Relaxed structures: amorphous Sn29In28Zr25Ga18 oxide

A learned potential made each cell by melting and quenching, and DFT then relaxed it at 0 K.

A cell of the glass, with its volume free (Ga6In10O62Sn10Zr9), relaxed in r2SCAN+rVV10:
97
Lattice="10.7339 0 0 0 10.7339 0 0 0 10.7339" pbc="T T T"
Sn 3.215 2.024 0.076
O 10.346 7.645 0.052
Zr 3.28 5.794 0.445
In 4.048 8.971 0.366
O 0.705 9.968 0.369
In 6.961 1.087 0.544
O 8.644 5.363 0.572
Zr 6.774 6.382 0.577
O 8.016 2.825 0.931
O 4.87 7.148 0.913
Zr 8.979 8.963 0.934
O 5.444 4.819 0.984
O 3.009 3.725 1.158
Sn -0.001 5.985 1.159
O 0.086 1.749 1.326
O 5.172 1.773 1.605
O 2.603 1.131 1.82
O 7.248 10.288 1.954
O 10.564 4.242 2.076
O 1.932 6.256 2.058
O 7.59 7.676 2.143
Sn 0.771 0.103 2.21
O 4.574 9.486 2.301
Ga 8.888 3.545 2.381
Ga 4.189 0.5 2.611
In 4.943 3.669 2.551
O 9.735 9.936 2.592
In 1.48 3.095 2.701
O 10.147 7.088 2.844
Ga 6.226 8.909 2.919
O 1.882 9.583 3.316
O 8.005 4.913 3.422
In 1.362 7.623 3.564
In 8.247 0.108 3.842
O 8.818 2.282 3.772
O 1.012 1.25 3.935
O 3.324 3.584 3.934
Zr 8.44 7.019 4.056
O 3.852 0.932 4.332
O 6.066 3.182 4.302
O 6.25 7.485 4.285
O 6.374 10.07 4.45
O 0.565 3.776 4.628
O 1.895 6.592 5.225
O 8.886 8.524 5.181
Zr 2.153 0.018 5.285
Sn 10.321 2.156 5.267
Sn 7.619 4.098 5.255
O 9.563 0.309 5.38
In 2.268 4.634 5.515
O 3.576 9.256 5.45
Zr 4.649 2.356 5.553
O 8.731 5.829 5.752
Sn 5.49 8.646 5.789
O 0.901 9.21 5.866
O 8.723 2.869 6.418
O 0.917 1.352 6.555
O 4.008 3.947 6.581
Sn 9.828 9.534 6.745
O 6.625 4.902 6.844
O 4.324 7.137 6.843
In 2.423 7.956 6.757
O 3.342 1.18 6.872
O 6.03 2.233 6.972
O 5.702 10.102 7.175
O 6.664 7.815 7.331
O 1.47 3.981 7.389
Sn 8.02 6.328 7.618
O 8.317 10.704 7.593
Ga 1.984 2.251 7.787
Sn 7.727 1.83 7.988
O 8.988 8.124 8.038
O 1 7.24 8.105
Zr 5.254 4.13 8.299
Zr 4.329 0.075 8.407
O 2.736 9.494 8.354
Ga 5.054 7.119 8.525
O 0.048 10.08 8.51
In 0.515 5.315 8.571
O 9.207 5.086 8.661
Zr 7.253 9.364 8.758
O 4.148 2.523 9.089
O 9.318 2.377 9.176
O 6.923 3.324 9.198
O 3.987 5.577 9.214
O 6.497 5.986 9.206
O 6.416 0.591 9.308
O 5.184 8.813 9.32
O 1.633 1.838 9.545
Sn 1.08 8.683 9.535
In 10.499 0.915 10.048
Ga 8.498 3.878 10.073
O 3.946 0.186 10.444
O 7.483 8.143 10.42
O 8.654 10.496 10.427
O 1.238 5.23 10.467
O 2.529 7.714 10.555

A cell of the glass, with its volume free (Ga6In10O64Sn11Zr9), relaxed in r2SCAN+rVV10:
100
Lattice="10.8256 0 0 0 10.8256 0 0 0 10.8256" pbc="T T T"
O 9.752 7.606 0.306
Zr 1.633 6.814 0.42
O 6.049 8.221 0.64
O 1.214 9.485 0.594
O 3.368 7.911 0.709
Ga 0.851 0.596 0.784
O 0.546 2.441 1.038
O 6.248 3.655 1.045
In 4.559 5.149 1.14
Zr 7.794 7.173 1.065
In 6.97 1.688 1.21
O 3.344 3.261 1.226
In 9.931 3.968 1.177
O 0.985 4.988 1.162
O 5.255 0.524 1.474
O 8.29 5.208 1.548
O 2.391 0.43 2.07
Zr 2.581 9.191 2.2
In 6.097 9.565 2.229
O 8.035 8.74 2.329
Sn 3.88 1.713 2.364
O 10.243 0.113 2.481
O 6.114 6.061 2.476
O 1.446 7.518 2.457
O 8.319 2.528 2.598
O 3.429 5.613 2.85
Zr 6.956 4.237 3.1
In 1.828 4.293 3.101
O 5.534 2.527 3.276
O 10.596 3.734 3.338
O 4.336 8.999 3.273
Sn 10.054 1.809 3.482
In 9.671 9.177 3.503
O 2.978 2.701 3.94
O 6.455 10.632 4.045
O 10.14 7.245 4.19
O 1.513 9.422 4.167
In 4.636 6.442 4.315
Sn 1.301 7.38 4.585
O 5.606 4.576 4.746
O 0.673 1.304 4.822
O 8.171 4.667 4.762
O 1.309 5.362 4.883
O 3.871 0.422 5.038
Ga 5.043 9.704 4.966
O 8.941 1.714 5.169
Sn 4.63 2.62 5.173
O 5.781 7.908 5.232
In 10.074 5.192 5.258
O 8.879 9.76 5.345
O 3.089 7.501 5.536
Sn 1.959 10.783 5.645
Sn 7.46 0.43 5.691
O 6.413 2.197 5.976
O 0.011 3.454 6.456
In 6.993 4.257 6.459
O 0.513 7.783 6.526
O 3.892 3.825 6.554
O 6.12 9.988 6.609
Zr 10.347 1.44 6.672
Ga 9.814 8.973 6.803
O 0.244 10.406 6.8
O 1.916 1.549 7.131
O 8.414 7.624 7.103
Sn 6.463 7.832 7.115
Zr 1.953 3.748 7.203
O 5.889 5.873 7.315
O 2.741 9.736 7.33
O 9.702 5.516 7.401
O 2.419 5.711 7.549
O 8.404 0.581 7.559
Sn 2.226 7.724 7.619
O 4.713 1.309 7.988
O 7.766 3.723 8.324
Ga 9.932 3.967 8.422
Zr 4.22 5.261 8.509
Sn 3.032 0.57 8.647
O 10.196 2.119 8.61
O 3.909 7.375 8.713
O 9.683 8.942 8.726
In 5.928 10.685 8.706
O 3.298 3.442 8.932
Zr 9.428 6.872 8.914
O 6.216 8.627 8.891
O 0.915 4.054 8.971
O 0.952 7.47 9.384
Sn 8.819 1.073 9.518
O 4.124 10.134 9.84
O 7.684 6.561 9.896
O 9.547 4.924 10.023
O 5.514 5.262 10.07
Ga 4.682 8.372 10.135
O 1.982 1.305 10.154
Zr 7.414 4.465 10.193
O 7.161 0.367 10.317
Ga 10.573 9.11 10.341
Sn 1.994 3.411 10.531
O 2.958 5.451 10.497
O 10.114 0.071 10.597
O 8.463 2.655 10.765

A cell of the glass, with its volume free (Ga7In11O65Sn10Zr9), relaxed in r2SCAN+rVV10:
102
Lattice="10.9341 0 0 0 10.9341 0 0 0 10.9341" pbc="T T T"
O 2.474 5.65 0.049
In 4.613 5.081 0.201
O 6.289 6.673 0.208
Sn 4.745 8.008 0.153
O 2.771 8.449 0.297
Sn 1.727 10.182 0.451
O 3.591 3.348 0.639
O 8.513 9.885 0.717
O 10.838 0.008 1.118
O 8.478 2.175 1.148
O 5.964 0.61 1.327
O 1.063 2.296 1.252
O 9.22 7.16 1.301
O 5.779 8.995 1.552
O 4.111 6.544 1.775
Zr 1.791 6.721 1.824
O 0.805 5.089 2.149
Zr 7.431 7.356 2.053
Sn 10.225 1.98 2.177
O 2.506 10.873 2.167
O 0.938 8.594 2.352
O 7.279 5.532 2.591
In 9.871 9.568 2.577
Ga 7.285 1.162 2.663
O 4.254 1.716 2.736
Ga 2.353 1.889 2.67
Zr 4.678 10.549 2.796
O 9.026 0.672 3.189
O 6.644 2.804 3.308
O 9.73 3.619 3.3
O 3.701 8.751 3.28
O 8.21 8.736 3.412
Ga 7.971 4.139 3.48
O 2.759 3.554 3.574
O 0.727 1.962 3.729
O 2.408 6.39 3.832
Sn 4.336 6.905 3.847
O 6.304 10.831 3.922
Sn 4.713 3.211 4.046
Sn 1.936 9.58 3.96
Zr 0.848 4.252 4.2
O 6.197 7.571 4.278
O 0.098 10.242 4.269
O 5.194 5.119 4.393
O 3.324 0.083 4.48
Ga 7.042 9.296 4.835
O 0.077 6.011 4.954
In 10.431 1.05 5.25
O 7.79 4.549 5.283
O 1.905 8.634 5.705
O 8.531 1.791 5.764
O 4.741 2.567 5.916
Sn 6.462 6.069 5.863
O 8.197 7.131 5.927
O 10.729 3.124 6.009
O 1.918 4.436 6.017
In 2.084 6.574 5.997
O 4.251 6.915 6.068
In 4.387 0.45 6.216
O 5.25 9.485 6.229
Ga 9.9 6.532 6.269
O 7.985 9.949 6.262
Ga 8.859 3.559 6.433
O 10.379 0.172 7.158
O 2.567 0.23 7.322
O 6.199 0.945 7.289
O 10.463 8.01 7.272
O 6.076 4.867 7.412
O 9.705 5.017 7.388
In 0.943 9.629 7.356
Zr 8.228 0.725 7.467
Zr 0.672 4.128 7.673
O 6.407 7.398 7.748
Zr 4.613 8.333 7.661
In 8.394 8.417 7.674
Zr 5.726 2.878 7.828
O 7.885 2.914 8.018
O 1.593 5.951 7.98
O 2.604 8.504 8.275
Ga 2.553 1.293 8.78
O 4.111 2.299 8.816
O 1.403 2.706 8.954
O 8.26 10.067 8.99
In 6.917 5.863 9.213
O 8.614 7.112 9.291
O 9.373 1.465 9.492
O 4.213 6.75 9.505
Sn 2.098 7.054 9.542
O 5.269 9.302 9.608
O 0.629 10.032 9.644
O 0.016 4.68 9.815
O 6.553 1.427 9.889
O 5.997 3.953 9.924
Zr 8.032 2.865 10.202
Sn 9.771 10.627 10.27
O 2.99 0.522 10.454
O 8.371 4.792 10.55
Sn 9.821 6.196 10.567
In 6.757 10.335 10.628
O 0.528 7.345 10.777
In 4.721 1.813 10.879
In 1.542 3.776 10.896

A cell of the glass, with its volume free (Ga7In9O64Sn11Zr9), relaxed in r2SCAN+rVV10:
100
Lattice="10.8282 0 0 0 10.8282 0 0 0 10.8282" pbc="T T T"
O 2.052 8.231 0.001
O 4.288 7.107 0.072
O 10.066 7.41 0.052
In 2.791 0.511 0.217
O 6.879 1.561 0.198
O 6.627 4.435 0.307
O 9.454 1.94 0.51
O 4.329 2.032 0.496
Zr 2.487 6.412 0.825
O 9.563 10.122 0.771
O 0.838 5.229 1.104
O 1.673 2.149 1.184
Sn 7.941 3.14 1.177
O 9.327 4.577 1.207
Zr 5.911 6.388 1.2
O 7.492 7.776 1.304
Sn 3.282 3.413 1.639
O 1.243 10.217 1.578
Zr 10.779 1.053 1.806
In 5.606 1.002 1.988
O 3.94 10.603 1.993
O 4.083 5.359 2.072
In 8.598 9.298 2.535
Sn 0.089 4.268 2.604
O 7.082 2.354 2.768
O 2.045 7.044 2.78
O 5.228 7.377 2.912
O 6.726 10.217 2.882
O 4.37 2.569 3.125
O 10.072 2.577 3.144
O 2.035 3.961 3.216
O 7.068 5.214 3.19
O 9.836 0.023 3.259
Zr 2.442 10.258 3.347
O 9.34 7.616 3.487
O 1.348 1.143 3.751
Zr 3.611 6.473 3.969
Sn 5.661 9.021 4.013
In 6.075 3.567 4.129
O 10.537 5.357 4.192
Ga 8.074 6.403 4.185
O 3.671 8.785 4.204
In 0.331 7.532 4.491
O 3.651 0.639 4.648
Zr 2.703 2.556 4.675
O 4.315 4.621 4.788
O 1.237 9.385 4.771
O 7.021 7.793 4.935
Zr 10.346 1.094 4.983
O 0.871 2.925 5.608
O 1.943 6.733 5.586
O 8.895 10.663 5.554
O 6.338 2.152 5.837
O 8.59 5.605 5.842
O 9.123 2.643 5.943
Sn 10.248 4.288 5.878
O 4.42 7.096 5.927
O 5.652 9.802 5.914
In 2.84 8.748 6.205
Sn 4.76 0.799 6.361
O 3.752 2.578 6.415
O 10.297 8.065 6.529
Sn 6.117 7.756 6.791
O 0.31 0.347 6.912
In 4.484 4.665 6.856
Ga 7.756 2.052 7.093
O 6.305 5.766 7.239
Ga 9.169 6.747 7.241
Sn 9.508 9.833 7.217
O 3.166 10.582 7.195
O 10.731 5.55 7.339
O 2.538 4.772 7.532
Ga 1.592 6.37 7.542
O 7.901 8.168 7.704
Ga 1.74 0.57 8.08
O 8.477 0.627 8.059
O 2.352 7.969 8.088
O 5.666 0.826 8.211
O 5.077 8.466 8.336
O 7.471 3.149 8.608
O 4.958 4.176 8.843
O 2.685 1.928 8.995
Sn 6.834 5.019 9.04
O 8.748 5.965 9.024
O 9.745 9.267 9.136
Ga 5.613 10.043 9.127
Sn 2.062 3.804 9.213
O 0.115 3.588 9.435
In 5.468 2.368 9.619
O 1.387 5.962 9.594
Ga 3.532 8.28 9.555
O 1.168 10.743 9.752
O 6.571 6.742 10.025
O 4.037 10.029 10.047
In 8.523 0.516 10.101
O 7.133 9.74 10.071
Zr 8.165 7.971 10.151
Zr 10.382 5.319 10.258
Sn 0.316 9.149 10.663
O 3.078 4.45 10.789

A cell of the glass, with its volume free (Ga6In10O62Sn10Zr9), relaxed in r2SCAN+rVV10:
97
Lattice="10.6593 0 0 0 10.6593 0 0 0 10.6593" pbc="T T T"
Ga 7.014 0.165 0.037
In 8.785 2.554 0.054
O 3.534 2.871 0.189
Sn 1.945 1.657 0.265
Ga 0.258 4.55 0.257
O 0.611 7.711 0.297
Sn 6.739 7.781 0.424
Zr 9.913 9.229 0.475
O 6.509 1.991 0.591
In 3.506 4.899 0.721
O 0.261 2.746 0.845
Ga 2.377 7.973 0.811
O 8.611 0.439 1.047
O 5.958 9.663 1.126
O 8.552 7.894 1.396
O 8.036 4.001 1.557
O 10.39 5.575 1.652
O 3.529 6.753 1.655
Sn 4.295 10.538 1.872
O 6.312 6.576 1.994
O 2.641 9.315 2.054
O 2.654 1.194 2.152
O 4.791 4.27 2.334
In 8.405 6.005 2.271
O 10.545 9.844 2.344
Sn 6.462 3.122 2.365
O 2.155 4.133 2.451
O 5.057 1.684 2.837
In 8.86 0.275 3.131
In 0.314 4.541 3.304
Zr 4.763 6.262 3.411
Zr 1.497 10.529 3.401
Zr 3.311 2.874 3.455
O 7.548 1.91 3.65
O 4.599 10.063 3.791
O 9.928 2.966 4.112
O 7.351 10.02 4.142
O 1.628 1.842 4.195
O 8.982 5.442 4.165
O 6.426 4.189 4.313
O 3.244 7.326 4.404
O 10.341 0.101 4.694
Sn 5.904 0.787 4.657
O 3.772 4.754 4.728
O 5.777 7.483 4.696
O 0.885 5.673 4.937
Sn 8.216 3.618 5.053
O 2.252 9.915 5.102
O 4.096 1.936 5.237
O 9.131 8.046 5.229
Zr 3.963 8.944 5.537
Sn 7.201 8.616 5.604
Zr 0.17 1.959 5.673
Zr 2.626 6.089 5.936
Sn 10.02 6.411 6.028
O 6.498 2.082 6.148
Ga 10.314 9.506 6.136
O 5.708 9.976 6.128
In 5.074 3.675 6.242
O 8.996 2.19 6.376
O 0.734 7.995 6.537
O 1.66 3.049 6.563
O 9.038 4.745 6.6
In 2.85 1.235 6.857
O 3.917 7.472 7.006
O 8.524 9.87 6.952
O 0.621 0.358 7.055
O 3.719 5.019 7.342
O 6.374 5.023 7.274
O 6.916 7.734 7.411
O 3.436 10.055 7.45
O 1.261 5.692 7.581
In 7.629 1.197 7.688
O 4.006 2.616 7.994
O 9.433 6.841 8.071
Sn 2.243 3.945 8.317
Zr 5.252 6.382 8.272
Ga 8.445 8.476 8.315
Zr 8.138 5.022 8.48
In 0.942 7.525 8.71
Ga 0.122 0.453 8.85
O 7.294 3.105 8.916
O 10.238 9.2 8.95
O 1.488 2.08 8.98
O 6.02 0.38 9.069
O 9.097 1.129 9.181
Sn 4.287 9.662 9.163
In 5.309 2.795 9.64
O 2.745 8.303 9.635
O 9.591 4.291 9.682
O 4.81 4.999 9.737
O 7.193 6.306 9.705
O 5.3 8.031 9.671
O 7.903 9.16 9.993
O 1.83 4.979 10.05
O 0.79 0.057 10.567
O 3.702 0.249 10.601

A cell of the glass, with its volume free (Ga6In10O62Sn10Zr9), relaxed in r2SCAN+rVV10:
97
Lattice="10.727 0 0 0 10.727 0 0 0 10.727" pbc="T T T"
O 4.481 10.189 0.021
O 9.968 7.13 0.231
In 7.483 3.422 0.342
O 8.601 1.54 0.402
O 4.948 7.474 0.375
In 2.929 7.047 0.484
O 6.726 5.377 0.723
O 6.815 9.145 0.743
O 5.588 2.693 0.764
Ga 8.138 10.493 0.933
In 4.648 4.515 0.981
O 2.134 8.945 1.236
O 10.592 3.784 1.273
Ga 2.973 1.658 1.479
O 2.873 3.464 1.564
Zr 6.403 7.107 1.74
Ga 5.301 10.094 1.698
In 10.126 1.697 1.857
O 1.47 6.172 1.887
O 1.331 0.917 2.003
Ga 1.42 4.315 2.233
Zr 10.05 7.053 2.187
O 9.564 10.354 2.276
O 7.775 3.088 2.438
O 6.9 0.248 2.475
O 4.27 0.796 2.452
O 4.432 5.99 2.497
O 8.304 7.915 2.473
In 5.949 2.101 2.819
O 5.365 8.648 2.936
In 1.318 9.89 3.058
O 9.495 5.522 3.499
O 6.815 6.031 3.499
O 0.491 8.033 3.615
Ga 8.79 3.77 3.742
O 10.205 2.614 3.766
O 4.841 3.5 3.824
In 8.174 9.768 3.803
O 1.955 4.493 4.019
In 1.958 6.563 4.109
O 3.005 9.748 4.333
Zr 5.119 5.441 4.43
Sn 4.796 8.924 4.801
O 1.728 1.6 4.916
Sn 8.178 6.209 5.002
O 3.781 7.085 5.025
O 8.8 8.115 5.115
O 0.347 10.254 5.124
O 8.685 0.778 5.228
In 3.164 3.103 5.177
O 7.692 4.115 5.205
O 6.561 9.858 5.258
Sn 10.537 1.651 5.53
O 0.47 6.384 5.664
O 6.361 6.76 5.842
O 4.049 1.272 5.933
Zr 10.558 8.394 6.134
Zr 2.371 10.693 6.095
O 4.447 4.563 6.184
O 10.025 3.474 6.559
O 1.717 8.796 6.734
O 4.229 9.335 6.67
Zr 7.612 0.066 6.831
O 6.558 1.977 6.924
O 1.991 3.506 6.968
O 8.574 5.657 6.996
Sn 0.641 5.113 7.208
Zr 8.023 3.449 7.313
O 0.687 1.037 7.369
O 9.322 9.637 7.441
Sn 3.248 7.78 7.471
O 2.529 5.961 7.567
Sn 4.852 1.223 7.751
Sn 6.878 6.428 7.773
O 8.708 1.522 7.913
O 10.532 7.185 7.936
O 2.984 0.406 8.178
O 6.318 4.56 8.233
Sn 4.194 4.839 8.181
O 4.98 6.954 8.226
O 6.112 10.462 8.303
Zr 1.921 2.314 8.647
O 4.036 2.855 8.619
Sn 10.034 0.45 8.906
O 7.573 7.79 8.987
O 0.891 4.36 9.066
O 8.661 3.939 9.4
Sn 9.614 8.216 9.351
O 2.963 8.303 9.367
O 0.544 9.694 9.497
In 5.709 8.83 9.66
O 0.206 1.964 9.856
O 8.797 9.964 9.978
Ga 10.32 3.729 10.148
O 3.566 5.238 10.092
Zr 2.447 10.061 10.273
O 2.627 1.38 10.424
